Relaxed structures from a DFT study of the reaction AsH2* + H* → AsH* + H2(g) (elimination from an adsorbed fragment; the group's H leaves with the other site's H) at two bonded surface atoms (Si-AsH2 and Si-H) on otherwise H-covered Si(110)

They can include metastable forms, forms that only their symmetry keeps from distorting, and reference structures, such as a clean host or a free molecule. Many lattices were held, and may come from another functional. Learned potentials proposed many of the starting structures, and made any amorphous part.

A slab (1 As, 25 H and 60 Si atoms), relaxed in r2SCAN+rVV10 with the first 24 atoms held:
86
Lattice="11.5311 0 0 0 10.8716 0 0 0 25" pbc="T T F"
H 0 0.499 6
H 3.844 0.499 6
H 7.687 0.499 6
H 1.922 3.578 6
H 5.766 3.578 6
H 9.609 3.578 6
H 0 5.934 6
H 3.844 5.934 6
H 7.687 5.934 6
H 1.922 9.014 6
H 5.766 9.014 6
H 9.609 9.014 6
Si 0 1.359 7.217
Si 3.844 1.359 7.217
Si 7.687 1.359 7.217
Si 1.922 2.718 7.217
Si 5.766 2.718 7.217
Si 9.609 2.718 7.217
Si 0 6.795 7.217
Si 3.844 6.795 7.217
Si 7.687 6.795 7.217
Si 1.922 8.154 7.217
Si 5.766 8.154 7.217
Si 9.609 8.154 7.217
Si 0 0 9.128
Si 3.845 0 9.127
Si 7.686 0 9.128
Si 1.923 4.078 9.126
Si 5.766 4.076 9.135
Si 9.608 4.078 9.126
Si 0 5.431 9.124
Si 3.845 5.434 9.127
Si 7.687 5.434 9.128
Si 1.922 9.514 9.127
Si 5.766 9.513 9.128
Si 9.609 9.514 9.127
Si 0.001 1.367 11.04
Si 3.846 1.362 11.043
Si 7.685 1.364 11.042
Si 1.924 2.721 11.043
Si 9.608 2.721 11.044
Si 3.844 6.791 11.045
Si 7.686 6.79 11.047
Si 11.529 6.787 11.041
Si 1.918 8.145 11.037
Si 5.766 8.149 11.042
Si 9.61 8.147 11.039
Si 5.765 2.724 11.065
Si 1.913 9.51 12.946
Si 9.617 9.517 12.945
Si 3.836 10.858 12.945
Si 7.69 10.863 12.947
Si 0 0.006 12.952
Si 1.923 4.077 12.965
Si 5.766 4.078 13.003
Si 9.608 4.078 12.966
Si 0 5.435 12.965
Si 3.843 5.437 12.97
Si 7.689 5.439 12.974
Si 5.765 9.51 12.956
Si 3.837 1.34 14.855
Si 7.684 1.353 14.853
Si 11.528 1.364 14.867
Si 1.924 2.698 14.866
Si 5.753 2.678 14.9
Si 9.603 2.702 14.869
Si 0 6.811 14.868
Si 3.839 6.825 14.866
Si 7.705 6.829 14.869
Si 1.916 8.158 14.861
Si 5.771 8.153 14.872
Si 9.621 8.167 14.858
H -0.001 0.487 16.078
H 3.837 0.474 16.074
H 7.686 0.484 16.07
H 1.926 3.567 16.083
H 9.595 3.57 16.087
H 11.526 5.946 16.087
H 3.816 5.965 16.087
H 7.738 5.977 16.093
H 1.912 9.034 16.072
H 5.766 9.031 16.081
H 9.625 9.043 16.069
As 5.83 3.8 17.018
H 4.314 3.841 17.141
H 5.888 2.443 17.712

A slab (1 As, 25 H and 60 Si atoms), relaxed in r2SCAN+rVV10 with the first 24 atoms held:
86
Lattice="11.5311 0 0 0 10.8716 0 0 0 25" pbc="T T F"
H 0 0.499 6
H 3.844 0.499 6
H 7.687 0.499 6
H 1.922 3.578 6
H 5.766 3.578 6
H 9.609 3.578 6
H 0 5.934 6
H 3.844 5.934 6
H 7.687 5.934 6
H 1.922 9.014 6
H 5.766 9.014 6
H 9.609 9.014 6
Si 0 1.359 7.217
Si 3.844 1.359 7.217
Si 7.687 1.359 7.217
Si 1.922 2.718 7.217
Si 5.766 2.718 7.217
Si 9.609 2.718 7.217
Si 0 6.795 7.217
Si 3.844 6.795 7.217
Si 7.687 6.795 7.217
Si 1.922 8.154 7.217
Si 5.766 8.154 7.217
Si 9.609 8.154 7.217
Si 0.001 0.002 9.125
Si 3.846 0.013 9.149
Si 7.681 0.007 9.123
Si 1.93 4.071 9.122
Si 9.608 4.074 9.124
Si 0.003 5.421 9.117
Si 3.849 5.429 9.126
Si 7.685 5.428 9.127
Si 1.925 9.52 9.127
Si 5.762 9.52 9.125
Si 9.607 9.527 9.117
Si 5.764 4.063 9.15
Si 0.001 1.36 11.043
Si 7.683 1.366 11.04
Si 1.926 2.713 11.038
Si 9.609 2.717 11.041
Si 3.846 6.798 11.034
Si 7.696 6.806 11.029
Si 11.522 6.795 11.013
Si 1.914 8.139 11.025
Si 5.768 8.15 11.032
Si 9.617 8.156 11.016
Si 3.847 1.348 11.106
Si 5.763 2.731 11.109
Si 1.896 4.122 12.911
Si 11.508 5.462 12.939
Si 9.632 9.49 12.943
Si 7.715 10.836 12.917
Si 9.601 4.087 12.951
Si 5.773 4.16 13.014
Si 3.825 5.466 12.965
Si 7.704 5.48 12.963
Si 1.901 9.463 12.958
Si 5.792 9.482 12.962
Si 3.837 10.773 12.995
Si 0.009 10.864 12.956
Si 7.71 1.327 14.802
Si 0.014 1.383 14.849
Si 3.822 1.422 14.757
Si 5.776 2.628 14.77
Si 9.606 2.704 14.846
Si 1.913 2.758 14.788
Si 3.84 6.812 14.886
Si 7.704 6.816 14.891
Si 11.521 6.791 14.876
Si 1.907 8.131 14.887
Si 5.773 8.139 14.885
Si 9.621 8.158 14.877
H 7.711 0.461 16.018
H 1.947 3.609 16.015
H 0.043 0.536 16.079
H 9.575 3.555 16.074
H 3.853 5.915 16.083
H 7.71 5.913 16.083
H 11.504 5.891 16.069
H 1.897 9.036 16.077
H 5.759 9.044 16.075
H 9.639 9.056 16.072
As 4.68 2.146 16.889
H 5.734 1.071 17.125
H 6.816 9.117 18.934
H 6.909 9.851 18.858

A slab (1 As, 25 H and 60 Si atoms), relaxed in r2SCAN+rVV10 with the first 24 atoms held:
86
Lattice="11.5311 0 0 0 10.8716 0 0 0 25" pbc="T T F"
H 0 0.499 6
H 3.844 0.499 6
H 7.687 0.499 6
H 1.922 3.578 6
H 5.766 3.578 6
H 9.609 3.578 6
H 0 5.934 6
H 3.844 5.934 6
H 7.687 5.934 6
H 1.922 9.014 6
H 5.766 9.014 6
H 9.609 9.014 6
Si 0 1.359 7.217
Si 3.844 1.359 7.217
Si 7.687 1.359 7.217
Si 1.922 2.718 7.217
Si 5.766 2.718 7.217
Si 9.609 2.718 7.217
Si 0 6.795 7.217
Si 3.844 6.795 7.217
Si 7.687 6.795 7.217
Si 1.922 8.154 7.217
Si 5.766 8.154 7.217
Si 9.609 8.154 7.217
Si 3.846 0.001 9.127
Si 7.686 -0.001 9.128
Si 1.922 4.078 9.126
Si 5.766 4.076 9.135
Si 9.608 4.078 9.126
Si 0 5.431 9.125
Si 3.844 5.432 9.127
Si 7.686 5.433 9.127
Si 1.923 9.514 9.127
Si 5.765 9.513 9.128
Si 9.608 9.512 9.128
Si 0 10.869 9.127
Si 3.845 1.365 11.041
Si 7.686 1.36 11.044
Si 11.529 1.366 11.038
Si 1.921 2.72 11.042
Si 9.606 2.72 11.042
Si 0.001 6.785 11.042
Si 3.844 6.788 11.045
Si 7.684 6.789 11.044
Si 1.921 8.145 11.038
Si 5.764 8.147 11.042
Si 9.612 8.142 11.038
Si 5.767 2.722 11.064
Si 11.529 0.006 12.949
Si 1.913 9.518 12.942
Si 9.617 9.508 12.945
Si 3.84 10.864 12.944
Si 7.693 10.853 12.945
Si 1.921 4.073 12.965
Si 5.763 4.078 13.001
Si 9.608 4.073 12.965
Si 3.838 5.437 12.973
Si 7.688 5.435 12.969
Si 11.53 5.432 12.966
Si 5.763 9.507 12.955
Si 3.848 1.349 14.853
Si 7.694 1.334 14.856
Si 0.002 1.359 14.868
Si 1.928 2.697 14.869
Si 5.779 2.674 14.896
Si 9.606 2.694 14.866
Si 3.82 6.827 14.866
Si 7.692 6.824 14.863
Si 11.53 6.81 14.868
Si 5.757 8.149 14.872
Si 1.907 8.169 14.854
Si 9.615 8.157 14.859
H 3.847 0.475 16.067
H 7.691 0.472 16.078
H 11.529 0.481 16.077
H 1.938 3.566 16.085
H 9.606 3.563 16.083
H 0.004 5.945 16.088
H 3.773 5.975 16.089
H 7.724 5.964 16.084
H 1.907 9.044 16.066
H 5.759 9.028 16.081
H 9.612 9.031 16.072
As 5.726 3.823 17.001
H 7.239 3.752 17.151
H 5.556 2.481 17.705

A slab (1 As, 25 H and 60 Si atoms), relaxed in r2SCAN+rVV10 with the first 24 atoms held:
86
Lattice="11.5311 0 0 0 10.8716 0 0 0 25" pbc="T T F"
H 0 0.499 6
H 3.844 0.499 6
H 7.687 0.499 6
H 1.922 3.578 6
H 5.766 3.578 6
H 9.609 3.578 6
H 0 5.934 6
H 3.844 5.934 6
H 7.687 5.934 6
H 1.922 9.014 6
H 5.766 9.014 6
H 9.609 9.014 6
Si 0 1.359 7.217
Si 3.844 1.359 7.217
Si 7.687 1.359 7.217
Si 1.922 2.718 7.217
Si 5.766 2.718 7.217
Si 9.609 2.718 7.217
Si 0 6.795 7.217
Si 3.844 6.795 7.217
Si 7.687 6.795 7.217
Si 1.922 8.154 7.217
Si 5.766 8.154 7.217
Si 9.609 8.154 7.217
Si 0.001 -0.001 9.128
Si 3.846 -0.001 9.123
Si 7.686 0 9.129
Si 1.923 4.077 9.129
Si 5.766 4.076 9.134
Si 9.608 4.079 9.127
Si 0.001 5.433 9.126
Si 3.845 5.434 9.129
Si 7.686 5.435 9.129
Si 1.924 9.514 9.127
Si 5.765 9.512 9.129
Si 9.608 9.514 9.127
Si 3.846 1.362 11.035
Si 7.685 1.361 11.046
Si 11.529 1.369 11.039
Si 1.924 2.72 11.049
Si 9.606 2.722 11.044
Si 0.001 6.793 11.042
Si 7.685 6.791 11.048
Si 1.924 8.15 11.041
Si 5.765 8.15 11.047
Si 9.61 8.148 11.039
Si 5.764 2.72 11.061
Si 3.846 6.788 11.051
Si 1.916 9.524 12.948
Si 9.617 9.515 12.948
Si 3.847 10.867 12.949
Si 0 0.011 12.952
Si 1.916 4.078 12.97
Si 5.762 4.071 12.995
Si 9.608 4.08 12.965
Si 3.84 5.432 12.979
Si 7.685 5.436 12.975
Si 11.528 5.44 12.965
Si 5.767 9.506 12.965
Si 7.691 10.861 12.954
Si 3.85 1.396 14.808
Si 7.698 1.347 14.865
Si 0.001 1.364 14.871
Si 1.926 2.702 14.883
Si 5.789 2.695 14.929
Si 9.61 2.705 14.868
Si 0 6.816 14.869
Si 3.823 6.825 14.87
Si 7.694 6.82 14.872
Si 5.76 8.147 14.883
Si 1.911 8.171 14.858
Si 9.614 8.161 14.861
H 7.704 0.482 16.083
H 11.522 0.486 16.079
H 1.948 3.576 16.095
H 9.609 3.575 16.084
H 0.005 5.949 16.087
H 3.769 5.97 16.091
H 7.723 5.953 16.093
H 1.916 9.047 16.07
H 5.754 9.031 16.089
H 9.614 9.037 16.072
As 5.776 4.006 16.898
H 7.2 3.564 17.236
H 4.314 0.836 18.196
H 4.578 1.43 18.561

A slab (1 As, 25 H and 60 Si atoms), relaxed in r2SCAN+rVV10 with the first 24 atoms held:
86
Lattice="11.5311 0 0 0 10.8716 0 0 0 25" pbc="T T F"
H 0 0.499 6
H 3.844 0.499 6
H 7.687 0.499 6
H 1.922 3.578 6
H 5.766 3.578 6
H 9.609 3.578 6
H 0 5.934 6
H 3.844 5.934 6
H 7.687 5.934 6
H 1.922 9.014 6
H 5.766 9.014 6
H 9.609 9.014 6
Si 0 1.359 7.217
Si 3.844 1.359 7.217
Si 7.687 1.359 7.217
Si 1.922 2.718 7.217
Si 5.766 2.718 7.217
Si 9.609 2.718 7.217
Si 0 6.795 7.217
Si 3.844 6.795 7.217
Si 7.687 6.795 7.217
Si 1.922 8.154 7.217
Si 5.766 8.154 7.217
Si 9.609 8.154 7.217
Si 3.845 0 9.127
Si 7.686 0 9.127
Si 1.924 4.079 9.125
Si 5.766 4.075 9.136
Si 9.607 4.077 9.126
Si -0.001 5.43 9.124
Si 3.846 5.434 9.127
Si 7.686 5.433 9.128
Si 1.922 9.514 9.127
Si 5.766 9.513 9.128
Si 9.608 9.514 9.127
Si 0 10.87 9.127
Si 0.002 1.367 11.039
Si 3.846 1.362 11.043
Si 7.686 1.363 11.043
Si 1.925 2.721 11.042
Si 9.609 2.72 11.044
Si -0.001 6.787 11.04
Si 3.845 6.792 11.045
Si 7.687 6.79 11.046
Si 1.918 8.144 11.037
Si 5.766 8.149 11.043
Si 9.611 8.147 11.039
Si 5.766 2.723 11.066
Si 1.913 9.509 12.946
Si 9.617 9.517 12.946
Si 3.837 10.855 12.945
Si 7.69 10.863 12.949
Si 0.001 0.006 12.951
Si 1.923 4.076 12.964
Si 5.767 4.08 13.002
Si 9.609 4.077 12.965
Si 0 5.434 12.963
Si 3.844 5.437 12.969
Si 7.689 5.44 12.973
Si 5.766 9.509 12.957
Si 3.839 1.341 14.852
Si 7.685 1.353 14.856
Si 11.529 1.365 14.867
Si 1.926 2.698 14.865
Si 5.755 2.678 14.898
Si 9.604 2.702 14.869
Si 0.003 6.81 14.867
Si 3.84 6.822 14.866
Si 7.706 6.827 14.869
Si 1.918 8.158 14.862
Si 5.771 8.151 14.874
Si 9.623 8.166 14.858
H 0 0.488 16.078
H 3.839 0.477 16.072
H 7.685 0.485 16.073
H 1.928 3.568 16.082
H 9.596 3.571 16.086
H 11.529 5.943 16.085
H 3.817 5.961 16.086
H 7.74 5.972 16.09
H 1.915 9.034 16.073
H 5.767 9.03 16.083
H 9.628 9.04 16.07
As 5.817 3.798 17.018
H 4.302 3.764 17.16
H 5.944 2.44 17.701

A slab (1 As, 23 H and 60 Si atoms), relaxed in r2SCAN+rVV10 with the first 24 atoms held:
84
Lattice="11.5311 0 0 0 10.8716 0 0 0 25" pbc="T T F"
H 0 0.499 6
H 3.844 0.499 6
H 7.687 0.499 6
H 1.922 3.578 6
H 5.766 3.578 6
H 9.609 3.578 6
H 0 5.934 6
H 3.844 5.934 6
H 7.687 5.934 6
H 1.922 9.014 6
H 5.766 9.014 6
H 9.609 9.014 6
Si 0 1.359 7.217
Si 3.844 1.359 7.217
Si 7.687 1.359 7.217
Si 1.922 2.718 7.217
Si 5.766 2.718 7.217
Si 9.609 2.718 7.217
Si 0 6.795 7.217
Si 3.844 6.795 7.217
Si 7.687 6.795 7.217
Si 1.922 8.154 7.217
Si 5.766 8.154 7.217
Si 9.609 8.154 7.217
Si 0 -0.001 9.127
Si 7.685 -0.001 9.127
Si 1.923 4.077 9.129
Si 5.765 4.076 9.134
Si 9.608 4.079 9.126
Si 0 5.432 9.126
Si 3.844 5.434 9.129
Si 7.686 5.434 9.128
Si 1.923 9.514 9.126
Si 5.764 9.512 9.128
Si 9.608 9.515 9.126
Si 3.845 10.87 9.123
Si 3.845 1.36 11.039
Si 7.686 1.36 11.044
Si 11.53 1.366 11.039
Si 1.923 2.719 11.048
Si 9.607 2.72 11.043
Si 0.001 6.794 11.04
Si 3.845 6.79 11.048
Si 7.687 6.795 11.044
Si 9.611 8.15 11.038
Si 1.923 8.15 11.04
Si 5.765 8.15 11.045
Si 5.765 2.719 11.06
Si 1.914 9.52 12.949
Si 11.529 0.008 12.953
Si 1.916 4.079 12.967
Si 5.766 4.079 12.987
Si 9.608 4.08 12.961
Si 3.841 5.434 12.975
Si 7.687 5.44 12.968
Si 11.527 5.44 12.961
Si 5.768 9.507 12.963
Si 9.615 9.512 12.95
Si 3.845 10.863 12.954
Si 7.692 10.862 12.953
Si 3.85 1.399 14.809
Si 7.695 1.351 14.86
Si 11.53 1.364 14.87
Si 1.923 2.703 14.878
Si 5.785 2.699 14.913
Si 9.609 2.707 14.865
Si 3.824 6.824 14.868
Si 7.69 6.819 14.869
Si 11.529 6.812 14.868
Si 5.759 8.148 14.879
Si 1.909 8.167 14.859
Si 9.612 8.157 14.864
H 7.698 0.488 16.08
H 11.522 0.488 16.08
H 1.939 3.575 16.092
H 9.611 3.576 16.081
H 0.002 5.942 16.083
H 7.713 5.948 16.087
H 3.78 5.969 16.091
H 1.911 9.044 16.071
H 5.759 9.03 16.086
H 9.613 9.033 16.075
As 5.74 3.952 16.921
H 7.198 3.597 17.211

A slab (1 As, 23 H and 60 Si atoms), relaxed in r2SCAN+rVV10 with the first 24 atoms held:
84
Lattice="11.5311 0 0 0 10.8716 0 0 0 25" pbc="T T F"
H 0 0.499 6
H 3.844 0.499 6
H 7.687 0.499 6
H 1.922 3.578 6
H 5.766 3.578 6
H 9.609 3.578 6
H 0 5.934 6
H 3.844 5.934 6
H 7.687 5.934 6
H 1.922 9.014 6
H 5.766 9.014 6
H 9.609 9.014 6
Si 0 1.359 7.217
Si 3.844 1.359 7.217
Si 7.687 1.359 7.217
Si 1.922 2.718 7.217
Si 5.766 2.718 7.217
Si 9.609 2.718 7.217
Si 0 6.795 7.217
Si 3.844 6.795 7.217
Si 7.687 6.795 7.217
Si 1.922 8.154 7.217
Si 5.766 8.154 7.217
Si 9.609 8.154 7.217
Si 0.001 0.001 9.124
Si 3.847 0.013 9.148
Si 7.681 0.006 9.123
Si 1.93 4.071 9.122
Si 9.607 4.074 9.124
Si 0.002 5.42 9.116
Si 3.849 5.429 9.126
Si 7.684 5.428 9.127
Si 1.925 9.521 9.126
Si 5.762 9.519 9.126
Si 9.607 9.527 9.118
Si 5.764 4.063 9.151
Si 0.003 1.359 11.042
Si 7.683 1.365 11.039
Si 1.927 2.714 11.037
Si 9.609 2.716 11.041
Si 3.847 6.799 11.033
Si 7.696 6.805 11.029
Si 11.523 6.794 11.012
Si 1.915 8.139 11.024
Si 5.769 8.15 11.033
Si 9.617 8.155 11.016
Si 3.847 1.347 11.105
Si 5.763 2.73 11.11
Si 1.896 4.122 12.91
Si 11.509 5.462 12.938
Si 9.633 9.491 12.941
Si 7.717 10.835 12.917
Si 9.603 4.087 12.95
Si 5.773 4.159 13.015
Si 3.826 5.466 12.963
Si 7.705 5.478 12.963
Si 1.902 9.462 12.958
Si 5.793 9.481 12.965
Si 3.837 10.772 12.996
Si 0.011 10.864 12.955
Si 7.715 1.326 14.8
Si 0.017 1.382 14.848
Si 3.824 1.423 14.754
Si 5.78 2.626 14.772
Si 9.609 2.703 14.845
Si 1.915 2.757 14.787
Si 3.838 6.81 14.886
Si 7.706 6.815 14.89
Si 11.521 6.79 14.874
Si 1.906 8.131 14.889
Si 5.774 8.136 14.888
Si 9.621 8.158 14.874
H 7.716 0.462 16.018
H 1.952 3.607 16.015
H 0.047 0.534 16.078
H 9.578 3.553 16.073
H 3.848 5.911 16.081
H 7.718 5.913 16.083
H 11.501 5.89 16.067
H 1.895 9.036 16.079
H 5.765 9.037 16.082
H 9.639 9.055 16.07
As 4.685 2.131 16.89
H 5.735 1.047 17.104
